Relaxed surfaces of ZnGeO3 (C2/c)

Miller indices refer to the conventional cell with roughly a = 9.7 Å, b = 9.1 Å, c = 5.2 Å, beta = 101.8°. A slab's termination, or an adsorbate's site, needn't be the most stable one. Unless it was free, the lattice is the bulk crystal's, which may come from another functional.

A (11-1) slab (20 Ge, 60 O and 20 Zn atoms), relaxed in r2SCAN:
100
Lattice="6.6584 0 0 -0.3702 7.7322 0 0 0 35.7092" pbc="T T F"
O 2.231 5.316 7.243
O 1.637 2.148 7.29
Zn 0.435 5.842 7.639
O 5.307 6.408 7.559
O 3.791 0.083 7.814
Ge 3.66 5.967 8.044
Ge 2.326 0.926 8.257
Zn 2.105 3.643 8.379
O 4.203 4.166 8.48
Zn 5.757 0.403 8.71
O 0.728 7.508 8.765
O 0.38 4.582 9.249
O 2.957 1.902 9.611
Ge 5.52 3.712 9.579
O 5.908 2.035 9.784
O 2.977 6.117 9.855
Zn 0.826 6.421 10.491
O 5.443 7.149 10.62
Ge 4.213 6.002 11.099
O 4.935 4.382 11.165
Ge 2.698 1.79 11.337
O 2.12 3.443 11.503
O 1.494 0.549 11.622
Zn 6.078 1.169 11.719
O 4.165 1.711 12.262
O 0.705 5.638 12.332
O 3.539 6.393 12.678
Ge 1.107 4.009 12.794
O -0.08 2.75 13.073
Zn 4.625 3.303 13.337
Zn 1.148 7.214 13.38
O 5.841 7.711 13.69
Ge 4.645 6.498 14.089
O 2.246 4.122 14.15
O 5.124 4.872 14.436
O 2.007 1.004 14.48
Zn 0.047 1.559 14.924
O 4.645 2.222 15.133
Ge 3.403 1.041 15.498
O 3.731 7.132 15.473
Ge 1.703 4.416 15.801
O 1.001 6.049 15.786
O 0.449 3.226 16.102
Zn 5.044 3.891 16.297
O -0.009 0.557 16.789
O 3.108 4.458 16.805
O 2.863 1.355 17.165
Ge 0.1 6.675 17.179
O 5.56 5.455 17.553
Zn 0.519 2.108 17.837
Zn 3.593 6.011 17.873
O 5.211 2.665 18.156
Ge 4.012 1.444 18.53
O 1.249 6.765 18.544
O 1.004 3.661 18.904
O 4.122 7.562 18.921
Zn 5.726 4.228 19.412
O 3.663 4.893 19.608
O 3.111 2.07 19.923
Ge 2.409 3.703 19.908
O 0.381 0.987 20.236
Ge 0.71 7.078 20.211
O 6.126 5.897 20.576
Zn 4.065 6.56 20.785
O 2.105 7.115 21.229
O 5.646 3.248 21.273
Ge 6.125 1.622 21.62
O 1.866 3.997 21.559
O 4.929 0.408 22.019
Zn 2.964 0.905 22.329
Zn 6.146 4.817 22.373
O 4.192 5.37 22.636
Ge 3.005 4.11 22.915
O 0.573 1.726 23.032
O 3.407 2.482 23.378
O -0.053 6.409 23.448
Zn 4.693 6.95 23.99
O 2.618 7.571 24.087
O 1.992 4.676 24.207
Ge 1.415 6.329 24.372
O 5.836 3.738 24.544
Ge -0.1 2.117 24.61
O 5.327 0.971 25.089
Zn 3.286 1.699 25.218
O 1.135 2.002 25.854
O 4.863 6.084 25.925
Ge 5.25 4.408 26.13
O 1.155 6.217 26.098
O 3.733 3.538 26.461
O 3.384 0.611 26.944
Zn 5.014 7.716 27
O -0.091 3.953 27.23
Zn 2.007 4.476 27.33
Ge 1.787 7.193 27.452
Ge 0.452 2.152 27.665
O 0.691 0.304 27.896
Zn 3.678 2.277 28.071
O 5.463 1.711 28.15
O 2.476 5.971 28.419
O 1.881 2.803 28.466

A (132) slab (28 Ge, 84 O and 28 Zn atoms), relaxed in r2SCAN with the first 60 atoms held:
140
Lattice="9.0845 0 0 -1.6368 13.377 0 0 0 29.0337" pbc="T T F"
Ge 4.471 9.538 11.789
O 3.415 10.989 11.75
O 5.227 0.56 11.966
O 0.972 9.562 11.97
Zn 0.595 2.167 12.154
Zn 3.194 6.482 12.296
O 7.714 8.089 12.398
O 4.839 3.553 12.488
O 1.094 12.487 12.544
Ge 1.841 10.938 12.607
Ge 6.837 12.399 12.748
O 7.585 10.85 12.811
O 5.476 6.408 12.868
O 2.601 1.872 12.958
Zn 7.121 3.479 13.059
Zn 0.636 7.794 13.201
O 0.259 0.398 13.385
O 5.088 9.4 13.389
Ge 5.844 0.422 13.566
Ge 3.498 3.213 13.628
O 2.442 4.664 13.589
O 5.263 12.348 13.605
O -0.001 3.237 13.809
O 2.617 7.612 13.805
Zn 7.07 9.219 13.994
Zn 2.221 0.157 14.136
O 6.741 1.764 14.237
O 2.229 10.605 14.327
Ge 0.868 4.613 14.446
O 0.121 6.162 14.383
Ge 5.865 6.074 14.588
O 4.503 0.083 14.707
O 6.612 4.526 14.65
O -0.009 8.924 14.797
Zn 4.511 10.531 14.898
Zn 8.747 1.469 15.04
O 4.115 3.075 15.228
O 6.734 7.45 15.224
O 4.29 6.023 15.444
Ge 3.235 7.474 15.405
O -0.167 11.716 15.429
Ge 0.888 10.266 15.468
O 1.645 1.287 15.645
O 6.474 10.289 15.648
Zn 6.097 2.894 15.833
Zn -0.388 7.209 15.975
O 4.132 8.816 16.076
O 1.257 4.28 16.166
O 6.596 13.214 16.223
Ge 7.343 11.665 16.285
Ge 3.255 13.126 16.427
O 1.894 7.135 16.546
O 4.002 11.578 16.49
O 8.103 2.599 16.636
Zn 3.539 4.206 16.737
Zn 6.138 8.521 16.879
O 5.761 1.125 17.064
O 1.506 10.127 17.068
Ge 2.262 1.149 17.245
O 1.681 13.075 17.284
O 8.077 7.904 7.109
O 0.343 10.7 7.518
Ge -0.79 9.392 7.923
O 6.777 10.295 8.023
Zn 5.674 12.672 8.173
O 8.957 0.079 8.342
O 4.588 8.264 8.287
O 4.432 11.293 8.384
Zn 7.912 6.856 8.68
Ge 5.257 9.766 8.728
Ge 1.072 11.255 9.03
O -0.021 5.457 9.147
O 6.179 0.417 9.435
O 1.816 12.795 9.446
O 2.229 10.07 9.494
O -0.39 8.765 9.59
Zn 1.698 2.705 9.689
Zn 4.532 7.01 9.676
Ge -1.279 13.019 9.93
Zn 3.56 12.089 9.952
O 3.492 2.441 10.134
O 5.99 3.213 10.082
O 6.44 6.805 10.104
O -0.411 11.482 10.078
Zn 1.569 8.489 10.371
O 5.676 9.861 10.528
O 1.261 1.009 10.566
O 3.847 5.389 10.567
Ge 6.393 1.568 10.683
Ge 4.465 3.77 10.725
Ge 0.303 5.336 10.816
O 1.071 3.801 11.074
O 6.461 12.731 11.05
Zn 3.188 0.606 11.191
O 3.613 8.123 11.17
Zn -1.047 9.796 11.181
O 1.242 6.727 11.439
O 7.678 2.074 11.714
Ge 6.873 6.689 11.774
O 7.913 5.248 11.891
O 7.905 5.44 17.142
Ge -0.14 3.999 17.26
O -0.945 8.613 17.32
O 5.491 3.961 17.594
Zn 3.544 10.081 17.843
Zn 7.779 0.891 17.853
O 3.12 2.564 17.864
O 5.662 6.886 17.96
O -1.365 11.333 17.984
Ge 6.43 5.351 18.218
Ge 2.267 6.918 18.309
Ge 0.339 9.12 18.35
O 1.056 0.827 18.506
O 2.886 5.299 18.467
O 5.471 9.679 18.467
Zn 5.164 2.198 18.663
O 0.293 3.882 18.93
O 3.241 8.247 18.9
O 0.743 7.475 18.952
O 5.507 12.583 18.956
Ge 6.375 11.045 19.103
Zn 1.536 11.975 19.081
Zn 5.035 7.982 19.345
O 7.122 1.922 19.443
Zn 2.2 3.678 19.357
O 4.504 0.618 19.539
O 0.553 10.27 19.599
O 3.28 11.269 19.588
O 6.754 5.23 19.887
Ge 4.024 12.81 20.004
Ge 1.475 0.922 20.306
Zn 7.905 3.832 20.354
O 2.145 2.423 20.746
O 6.86 10.609 20.691
O 0.664 12.772 20.65
Zn -0.578 11.393 20.861
O -0.044 0.392 21.011
Ge 7.523 1.296 21.111
O 4.753 13.365 21.516
O 7.74 2.784 21.925

A (011) slab (24 Ge, 72 O and 24 Zn atoms), relaxed in r2SCAN with the first 42 atoms held:
120
Lattice="9.7488 0 0 -1.1593 10.3848 0 0 0 27.4236" pbc="T T F"
O -0.179 10.004 11.385
O 2.734 6.803 11.623
Ge 1.514 10.191 11.778
Zn 4.005 5.056 11.923
O 3.014 1.559 11.953
O 5.304 3.436 12.033
O 4.724 8.735 11.973
Ge 5.336 10.341 12.048
O 8.189 0.192 12.413
Zn 8.879 3.939 12.545
O 7.309 5.693 12.544
O 0.121 7.152 12.672
Zn 8.3 8.906 12.671
O 0.401 2.268 12.803
Ge 2.094 2.504 13.168
O 2.706 4.11 13.243
O 2.126 9.409 13.183
O 5.575 0.901 13.263
Zn 3.425 7.789 13.293
Ge 5.916 2.654 13.438
O 4.696 6.042 13.593
O 7.609 2.84 13.831
Ge 6.388 6.229 13.986
Zn 8.879 1.094 14.131
O -0.15 4.773 14.181
O 6.73 7.982 14.161
O -0.73 9.858 14.24
Ge 0.462 6.379 14.255
O 2.155 6.615 14.621
O 2.435 1.73 14.751
Zn 2.846 10.362 14.753
O 4.995 3.19 14.88
Zn 3.425 4.944 14.879
O 4.116 8.69 15.011
O 7.001 5.447 15.391
Ge 5.809 8.926 15.376
O 7.58 0.148 15.451
Zn 8.3 3.827 15.501
O -0.459 7.323 15.47
Ge -0.118 9.076 15.646
O -0.179 2.08 15.801
O 1.575 9.263 16.038
O 0.672 6.631 7.086
O 6.686 0.818 7.522
O 5.663 6.19 7.537
Zn 0.092 4.948 7.595
O 2.286 9.017 7.702
Zn 5.445 2.134 7.857
O 7.918 8.28 7.898
Ge 6.404 7.605 8.024
O 8.733 3.421 8.133
O 1.714 4.059 8.065
Ge 1.705 7.412 8.202
O 1.297 0.135 8.386
Zn 0.184 1.761 8.456
Ge 2.993 0.012 8.7
O 3.846 1.547 8.694
Zn 4.562 5.29 8.925
O 3.124 6.711 8.92
Ge 7.05 0.1 9.034
O 5.929 3.578 9.015
O 5.377 8.757 8.964
O 8.705 0.4 9.474
Ge 7.641 3.821 9.482
Zn -0.932 9.087 9.517
O 7.836 5.575 9.706
Ge 1.77 3.865 9.772
O 0.636 7.618 9.753
O 1.11 2.306 10.099
O 3.466 4.088 10.215
Zn 3.968 7.891 10.324
O 2.399 9.755 10.308
O 6.118 0.74 10.459
Zn 4.526 2.369 10.535
O 5.288 6.259 10.604
O 0.756 4.956 10.845
O 8.139 3.038 10.951
Ge 6.985 6.468 10.973
O 7.649 8.062 10.996
Zn 9.444 1.343 11.162
Ge 1.057 6.661 11.195
Ge 1.499 2.221 16.229
Zn 2.861 7.54 16.262
O 4.656 0.82 16.427
Ge 5.32 2.415 16.45
O 4.166 5.844 16.472
O 1.799 3.927 16.578
O 7.017 2.624 16.82
Zn 7.778 6.514 16.889
O 6.186 8.143 16.965
Zn 8.337 0.992 17.1
O -1.002 9.513 17.116
O 8.839 4.795 17.208
O 1.446 6.577 17.325
O 1.92 1.265 17.671
O 4.468 3.308 17.718
Ge 0.786 5.018 17.652
Ge 4.663 5.061 17.942
O 3.599 8.483 17.95
Zn 2.328 10.181 17.907
O 6.376 5.304 18.408
Ge 5.254 8.783 18.389
O 6.927 0.126 18.46
O 9.181 2.171 18.504
Zn 7.743 3.592 18.499
O 8.458 7.336 18.73
Ge -0.438 8.871 18.724
Zn 2.372 7.121 18.968
O 1.259 8.747 19.038
Ge 0.851 1.471 19.222
O 3.572 5.461 19.291
Ge 5.9 1.278 19.4
O 0.841 4.824 19.359
O 4.386 0.603 19.526
Zn 6.859 6.748 19.567
O -0.89 10.25 19.722
Zn 2.464 3.935 19.829
O 6.641 2.693 19.887
O 5.618 8.064 19.901
O 1.884 2.252 20.337

A (112) slab (24 Ge, 72 O and 24 Zn atoms), relaxed in r2SCAN with the first 44 atoms held:
120
Lattice="6.6584 0 0 -1.8056 14.9523 0 0 0 28.1652" pbc="T T F"
Ge 4.316 14.418 11.46
O 2.696 4.949 11.644
O 4.703 2.648 12.031
O 3.082 13.3 12.128
Ge 1.277 8.131 12.215
O 4.81 6.659 12.428
Zn 4.705 9.01 12.367
O 4.855 11.116 12.498
Ge 3.324 1.812 12.631
O -0.053 0.514 12.736
Zn -0.004 2.593 12.747
O 0.205 4.758 12.9
O 0.057 9.089 13.02
Zn 0.266 11.254 13.173
O 0.315 13.333 13.184
Ge 3.597 12.035 13.289
O 2.065 2.731 13.422
O 2.11 7.187 13.492
Zn 2.215 4.837 13.553
Ge 5.644 5.716 13.705
O 3.839 0.547 13.792
O 2.217 11.199 13.889
O 4.225 8.898 14.276
O 4.409 4.598 14.373
Ge 0.798 14.381 14.46
Zn 6.032 0.308 14.612
O 6.182 2.414 14.743
O 4.332 12.91 14.673
Ge 2.845 8.062 14.876
O -0.532 6.764 14.981
Zn -0.482 8.843 14.992
O -0.273 11.008 15.145
O 1.384 0.387 15.265
Zn 1.593 2.552 15.418
O 1.643 4.631 15.429
Ge 4.924 3.333 15.534
O 1.587 8.981 15.667
O 1.631 13.438 15.737
Zn 1.737 11.087 15.798
Ge 5.165 11.966 15.95
O 3.36 6.797 16.037
O 3.545 2.497 16.134
O 5.552 0.196 16.521
Ge 2.125 5.679 16.705
O 2.678 11.851 7.048
O 3.99 4.92 7.455
Zn 4.139 10.692 7.495
O 3.91 8.859 7.686
O 3.988 14.04 8.016
O 5.437 2.285 8.285
Ge 2.663 4.436 8.342
Zn 5.711 5.292 8.291
O -0.643 7.169 8.44
O -1.111 11.564 8.441
Ge 2.683 12.795 8.455
O 1.109 5.063 8.62
Ge 5.947 0.704 8.66
Zn -0.551 13.319 8.661
O 1.096 0.764 8.811
Ge 4.661 8.155 9.033
O 1.368 9.549 8.999
O 2.938 2.948 9.247
Zn 1.022 7.753 9.177
O 1.325 13.632 9.178
O 3.509 6.918 9.766
O 3.152 11.639 9.844
Ge 1.726 1.881 10.013
Zn 5.083 2.844 10.138
O 5.307 4.851 10.236
O 5.289 0.494 10.3
Ge 1.895 10.461 10.331
Zn -1.309 11.159 10.338
O 5.114 9.137 10.424
O -1.096 13.518 10.649
O 0.54 2.915 10.754
Zn 0.725 5.027 10.942
Ge 4.06 5.832 11.048
O 0.785 7.024 10.98
O 0.654 11.414 11.147
O 2.589 0.943 11.233
Zn 0.879 13.48 11.239
O 2.496 9.284 11.589
O 3.946 10.813 16.576
O 5.658 4.202 16.932
Zn 5.563 6.617 16.926
O -0.871 8.683 17.018
Ge 2.382 14.265 17.118
Zn 0.865 0.118 17.224
O -1.002 13.073 17.185
O 1.05 2.229 17.411
O 0.88 6.579 17.516
O 1.328 10.96 17.741
Zn 1.093 8.938 17.827
Ge 4.547 9.636 17.834
O 2.94 0.293 17.929
O 2.959 4.651 17.865
Zn 3.164 2.3 18.027
Ge -0.137 3.264 18.153
O 3.29 8.458 18.321
O 2.933 13.179 18.399
O 5.31 2.197 18.918
O 5.117 6.465 18.987
Zn -1.239 12.344 18.988
Ge 1.781 11.943 19.132
O 5.074 10.548 19.166
O 0.493 4.381 19.355
O 0.48 0.082 19.545
Ge 2.301 4.441 19.505
Zn 0.334 6.778 19.504
Ge 3.759 7.302 19.71
O 0.895 8.533 19.724
O 0.427 12.929 19.725
Ge 5.584 0.709 19.823
O 2.81 2.86 19.88
Zn 0.731 14.805 19.874
O 2.454 6.057 20.149
O 2.532 11.238 20.479
O 4.258 0.225 20.71
Zn 2.303 9.405 20.67
O 3.764 8.246 21.117

A (100) slab (12 Ge, 36 O and 12 Zn atoms), relaxed in r2SCAN:
60
Lattice="5.1857 0 0 0 9.0717 0 0 0 28.1931" pbc="T T F"
Zn 4.072 8.195 7.677
O 2.063 2.434 7.895
Zn 3.885 2.404 7.93
O 4.945 6.619 7.928
O 2.254 8.302 8.147
O 4.829 0.803 8.233
O 5.005 3.949 8.27
O 2.464 5.18 8.268
Ge 1.531 3.789 8.795
Ge 4.111 5.433 8.814
Ge 2.169 8.199 9.842
Ge 4.831 0.781 10.002
O 1.325 0.595 10.513
O 4.027 2.208 10.546
O 3.897 8.402 10.467
O 1.506 3.726 10.558
O 4.119 5.359 10.576
O 1.435 6.878 10.66
Zn 2.37 2.157 11.687
Zn 4.981 3.71 11.699
Zn 2.385 5.395 11.7
Zn 4.969 6.918 11.734
O 0.738 2.217 12.825
O 3.233 3.705 12.792
O 0.636 5.329 12.813
O 3.344 6.848 12.861
O 3.588 0.605 13.071
O 0.983 8.477 13.103
Ge 2.675 8.233 13.63
Ge 0.083 0.853 13.65
Ge 3.186 3.683 14.543
Ge 0.595 5.374 14.563
O 4.867 3.93 15.122
O 2.287 5.131 15.09
O 5.111 6.76 15.332
O 0.037 0.831 15.401
O 2.531 2.319 15.368
O 2.633 8.278 15.38
Zn 3.474 0.826 16.494
Zn 0.899 2.379 16.506
Zn 3.485 6.69 16.459
Zn 0.884 8.213 16.493
O 1.835 6.73 17.533
O 1.764 0.81 17.635
O 4.428 2.328 17.647
O 4.336 8.248 17.618
O 1.944 3.941 17.68
O 4.558 5.205 17.726
Ge 3.624 3.755 18.191
Ge 1.1 5.409 18.351
Ge 1.738 0.747 19.398
Ge 4.344 8.175 19.379
O 3.449 0.587 19.923
O 0.805 8.427 19.925
O 3.626 3.733 19.96
O 1.016 5.306 20.047
O 1.206 2.102 20.299
Zn 4.57 2.132 20.263
O 3.509 6.989 20.265
Zn 4.383 5.412 20.516

A (111) slab (16 Ge, 48 O and 16 Zn atoms), relaxed in r2SCAN with the first 30 atoms held:
80
Lattice="6.6584 0 0 -1.3272 8.987 0 0 0 28.9869" pbc="T T F"
O 3.56 5.632 11.545
Zn 0.744 3.39 12.046
Ge 4.075 4.117 12.354
O 4.703 0.833 12.526
O 0.794 5.401 12.576
O 2.696 3.158 12.726
O 5.278 7.577 12.676
Ge 1.997 8.861 12.898
Zn -0.004 0.601 13.205
O 2.512 7.346 13.706
O 2.065 0.566 13.893
O 0.205 2.659 13.894
O 4.81 4.618 13.912
Ge 1.277 6.096 14.074
Zn 4.705 6.91 14.44
Zn 2.215 2.573 14.547
Ge 5.644 3.386 14.913
O 2.11 4.864 15.075
O 0.057 6.823 15.093
O 4.855 8.916 15.093
O 4.409 2.137 15.281
Zn 0.266 8.881 15.781
Ge 4.924 0.621 16.089
O 1.643 1.905 16.311
O 4.225 6.324 16.261
O -0.532 4.082 16.411
O 2.217 8.649 16.461
Ge 2.845 5.365 16.633
Zn -0.482 6.092 16.941
O 3.36 3.85 17.441
Zn 4.642 4.666 7.432
O 5.084 0.124 7.546
O 1.047 2.051 7.521
O 3.101 3.757 7.529
O -0.212 4.78 7.767
O 4.544 6.59 7.769
Ge 6.43 1.057 8.183
Zn -0.118 6.665 8.29
Ge 3.381 7.628 8.496
Ge 2.095 3.001 8.645
O 1.787 7.002 8.837
O -0.483 8.816 9.026
O 5.594 2.195 9.172
Zn -0.54 4.098 9.552
O 2.879 1.687 9.708
O 1.417 3.971 10.008
O 3.883 8.029 10.198
O -0.545 6.143 10.261
Ge 1.715 0.554 10.393
Zn 1.49 6.054 10.731
Zn 4.965 1.511 10.789
Ge 4.817 6.879 11.173
O 1.257 8.329 11.35
O 0.565 1.366 11.418
O 5.356 3.478 11.376
O 5.663 1.153 17.637
O 1.564 6.005 17.61
O -0.303 8.117 17.569
Ge 2.103 2.603 17.814
Zn 1.955 7.971 18.198
Zn 5.43 3.428 18.256
Ge 5.206 8.928 18.594
O 0.807 3.339 18.726
O 3.038 1.454 18.789
O 5.503 5.512 18.978
O 4.041 7.795 19.279
Zn 0.802 5.384 19.435
O 1.326 7.287 19.815
O 0.745 0.667 19.961
O 5.133 2.48 20.15
Ge 4.825 6.481 20.342
Ge 3.539 1.855 20.491
Zn 0.38 2.818 20.697
Ge 0.491 8.426 20.804
O 2.376 2.892 21.218
O 0.474 4.702 21.22
O 3.163 0.371 21.441
O 3.819 5.725 21.457
O -0.785 7.431 21.466
Zn 2.278 4.817 21.555

A (20-1) slab (12 Ge, 36 O and 12 Zn atoms), relaxed in r2SCAN with the first 20 atoms held:
60
Lattice="7.7411 0 0 -2.4255 7.3513 0 0 0 24.9425" pbc="T T F"
O -1.989 6.034 10.898
O 2.222 1.268 10.983
Ge 3.87 1.763 10.974
O 3.896 3.528 11.295
Zn 0.719 2.438 11.489
Zn 4.126 7.15 11.489
O 0.758 5.798 11.683
O -0.864 3.499 11.996
Ge -0.91 5.219 12.005
O 4.982 0.993 12.081
O 0.015 0.991 12.861
Ge 3.482 4.116 12.938
O 3.436 5.836 12.946
O 1.814 3.538 13.259
Zn 6.187 2.185 13.453
Zn 1.853 6.897 13.453
O -1.324 5.807 13.647
Ge 1.127 0.221 13.968
O 2.775 0.716 13.96
O 4.561 3.301 14.045
O 2.158 6.58 6.911
O 0.597 3.945 6.99
O 6.42 0.901 7.592
Zn 3.569 0.583 7.687
Zn -0.756 4.983 7.757
Ge 3.632 6.411 7.793
O 2.08 1.7 7.988
Ge 1.898 3.453 7.987
O 3.425 4.385 7.961
O 5.37 6.104 8.101
O 0.254 6.399 8.947
Ge 6.262 1.924 8.959
O 6.24 3.641 9.01
Zn 1.166 0.276 9.393
O 4.529 1.582 9.359
Zn 4.692 4.65 9.626
O 1.397 3.87 9.751
O 3.048 6.262 9.79
Ge 1.399 5.611 10.019
O -0.391 1.248 10.168
O 5.388 0.736 14.774
Ge 1.173 3.724 14.923
O -0.476 3.073 15.152
O 1.174 5.465 15.192
Zn 5.621 4.685 15.316
Zn 3.831 1.708 15.549
O 0.468 0.402 15.584
O 4.073 5.694 15.932
Ge 6.476 0.06 15.983
O 2.317 2.937 15.996
O 4.942 3.231 16.841
O 2.917 0.284 16.954
O -0.853 4.95 16.981
Ge 0.674 5.882 16.955
Ge 6.68 2.925 17.15
Zn 3.327 4.352 17.186
Zn 1.429 1.402 17.256
O 6.319 1.083 17.351
O 0.413 2.755 18.031
O 1.974 5.391 17.952

A (22-1) slab (16 Ge, 48 O and 16 Zn atoms), relaxed in r2SCAN:
80
Lattice="6.6584 0 0 -1.2189 11.3054 0 0 0 26.8009" pbc="T T F"
O 1.831 7.372 6.904
O 1.27 10.206 7.585
O 1.508 1.547 7.873
Zn 0.728 6.113 7.932
Ge 1.963 8.641 8.048
O -0.062 4.268 8.144
Zn 1.723 3.281 8.41
O 2.416 5.049 8.518
O 4.969 6.61 8.625
Ge 1.767 0.062 8.658
O 3.497 9.167 8.802
O 0.747 7.87 9.181
Zn 5.395 8.426 9.154
Ge 3.699 5.774 9.406
O -0.789 10.523 9.498
Zn 3.831 10.899 9.629
Ge 5.951 3.845 9.699
O 3.138 0.466 9.884
O 6.008 2.164 10.109
O 4.386 4.386 10.309
O 0.318 5.071 10.741
O 1.967 2.976 10.756
O 3.1 6.733 10.874
Zn 1.031 7.385 11.049
Ge 2.66 1.441 11.313
O 5.668 8.001 11.265
O 1.511 9.272 11.541
O 4.131 10.639 11.603
Zn -0.424 9.956 11.71
Ge 1.063 3.995 11.896
Zn 5.947 1.381 11.961
O 1.336 0.588 12.095
Ge 4.395 7.119 12.1
O 3.986 1.958 12.288
Ge 2.882 9.733 12.459
Zn 4.413 3.886 12.601
O -0.223 3.248 12.779
O 2.248 4.77 12.936
O 4.917 5.752 13.001
O 3.638 8.307 13.208
O 0.953 7.164 13.593
O -0.326 9.719 13.799
O 2.343 10.701 13.865
O 6.033 0.918 14.022
Zn 1.397 0.28 14.2
Ge 1.708 5.738 14.342
O 1.824 2.208 14.513
O 4.474 3.578 14.706
Ge 0.196 8.352 14.701
Zn -0.137 2.785 14.84
Ge 4.747 0.171 14.905
Zn 5.015 5.516 15.09
O 0.46 4.833 15.197
O 3.08 6.199 15.26
Ge 3.15 2.725 15.488
O 5.581 7.47 15.536
Zn 3.56 8.086 15.752
O 1.491 8.738 15.927
O 3.843 1.19 16.045
O 4.273 10.4 16.06
O 0.205 11.086 16.492
O -0.199 2.002 16.692
O 2.672 3.7 16.917
Ge 6.517 0.321 17.102
Zn 0.759 4.573 17.171
O 5.379 4.948 17.303
Ge 0.892 9.697 17.395
Zn 5.854 7.045 17.647
O 3.844 7.602 17.62
O 1.093 6.304 17.999
Ge 4.043 4.104 18.142
O -0.378 8.862 18.176
O 2.174 10.422 18.282
Zn 4.087 0.884 18.391
O 4.653 11.203 18.657
Ge 2.628 6.83 18.753
O 4.302 2.619 18.928
Zn 3.863 9.358 18.869
O 3.321 5.265 19.216
O 2.759 8.1 19.897

A (22-1) slab (24 Ge, 72 O and 24 Zn atoms), relaxed in r2SCAN:
120
Lattice="6.6584 0 0 -1.2189 11.3054 0 0 0 32.7392" pbc="T T F"
O 1.83 7.369 6.942
O 1.272 10.203 7.583
O 1.516 1.545 7.856
Zn 0.695 6.12 7.968
O -0.077 4.239 8.12
Ge 1.972 8.649 8.072
Zn 1.722 3.286 8.376
O 2.401 5.056 8.5
O 4.983 6.612 8.616
Ge 1.776 0.067 8.652
O 3.504 9.197 8.823
O 0.751 7.893 9.214
Zn 5.389 8.436 9.159
Ge 3.703 5.764 9.374
O -0.775 10.534 9.507
Zn 3.859 10.959 9.624
Ge 5.925 3.779 9.661
O 3.142 0.464 9.879
O 5.963 2.092 10.068
O 4.363 4.352 10.26
O 1.962 2.958 10.718
O 0.268 5.009 10.702
O 3.098 6.734 10.841
Zn 1.063 7.464 11.084
Ge 2.667 1.44 11.303
O 5.669 8.015 11.259
O 1.526 9.336 11.573
O 4.147 10.675 11.62
Zn -0.428 9.982 11.687
Ge 1.062 3.98 11.853
Zn 5.943 1.353 11.975
O 1.336 0.61 12.103
Ge 4.386 7.124 12.066
O 4 1.967 12.263
Ge 2.896 9.793 12.502
Zn 4.409 3.882 12.57
O -0.197 3.179 12.74
O 2.223 4.776 12.903
O 4.903 5.746 12.957
O 3.624 8.308 13.181
O 0.927 7.182 13.56
O -0.386 9.73 13.76
O 2.399 10.787 13.896
Zn 1.427 0.264 14.192
O 6.099 0.883 14.233
Ge 1.66 5.736 14.317
O 1.923 2.147 14.563
Ge 0.09 8.339 14.65
O 4.53 3.548 14.657
Zn -0.059 2.811 14.754
Zn 5.006 5.497 15.049
Ge 4.863 0.006 15.08
O 0.416 4.821 15.123
O 3.051 6.209 15.208
Ge 3.289 2.639 15.486
O 5.544 7.416 15.521
Zn 3.535 8.076 15.545
O 1.328 8.867 15.846
O 4.104 9.904 15.963
O 4.032 1.158 16.172
O 1.299 0.035 16.567
O 0.009 2.594 16.776
O 2.785 3.631 16.893
Zn 0.577 4.422 17.194
O 5.227 5.082 17.218
Ge 0.824 9.859 17.253
O 1.061 6.289 17.532
O 3.697 7.677 17.617
Ge 0.469 1.187 17.659
Zn 5.765 7.001 17.691
Zn 4.171 9.687 17.985
Ge 4.022 4.159 18.089
O -0.417 8.95 18.082
O 2.189 10.351 18.176
Ge 2.452 6.762 18.423
O 5.891 0.31 18.507
Zn 3.904 0.929 18.547
O 1.713 1.711 18.843
O 4.498 2.768 18.979
O 3.185 5.316 19.179
O 0.488 4.19 19.558
O 5.868 6.752 19.782
O 1.89 7.722 19.836
O 4.309 9.319 19.999
Ge 1.216 2.705 20.237
Zn -0.296 8.616 20.169
O 0.112 10.531 20.476
O 3.995 0.583 20.636
Ge -0.274 5.374 20.673
Zn 4.828 11.145 20.765
Ge 3.05 8.518 20.887
O -0.035 1.823 21.119
Zn 4.541 2.516 21.053
O 2.586 3.162 21.167
Ge 1.446 11.058 21.436
O 5.102 4.483 21.48
Zn 3.049 5.034 21.655
O 1.014 5.764 21.898
O 3.844 7.489 22.038
O 2.15 9.54 22.021
O -0.251 8.146 22.479
O 4.807 10.405 22.671
O 2.19 0.728 22.86
Zn 0.253 1.539 23.115
Ge 4.845 8.719 23.078
O 4.887 1.964 23.232
Ge 0.41 6.734 23.365
O 3.361 4.605 23.526
Zn 5.381 4.062 23.58
O 0.608 3.301 23.917
Ge 3.555 1.126 24.088
O 5.788 5.886 24.123
O 1.711 7.442 24.24
Zn 2.391 9.212 24.363
O 4.189 8.259 24.62
Ge 2.141 3.849 24.667
Zn 3.417 6.378 24.771
O 2.596 10.953 24.884
O 2.841 2.295 25.156
O 2.283 5.129 25.798
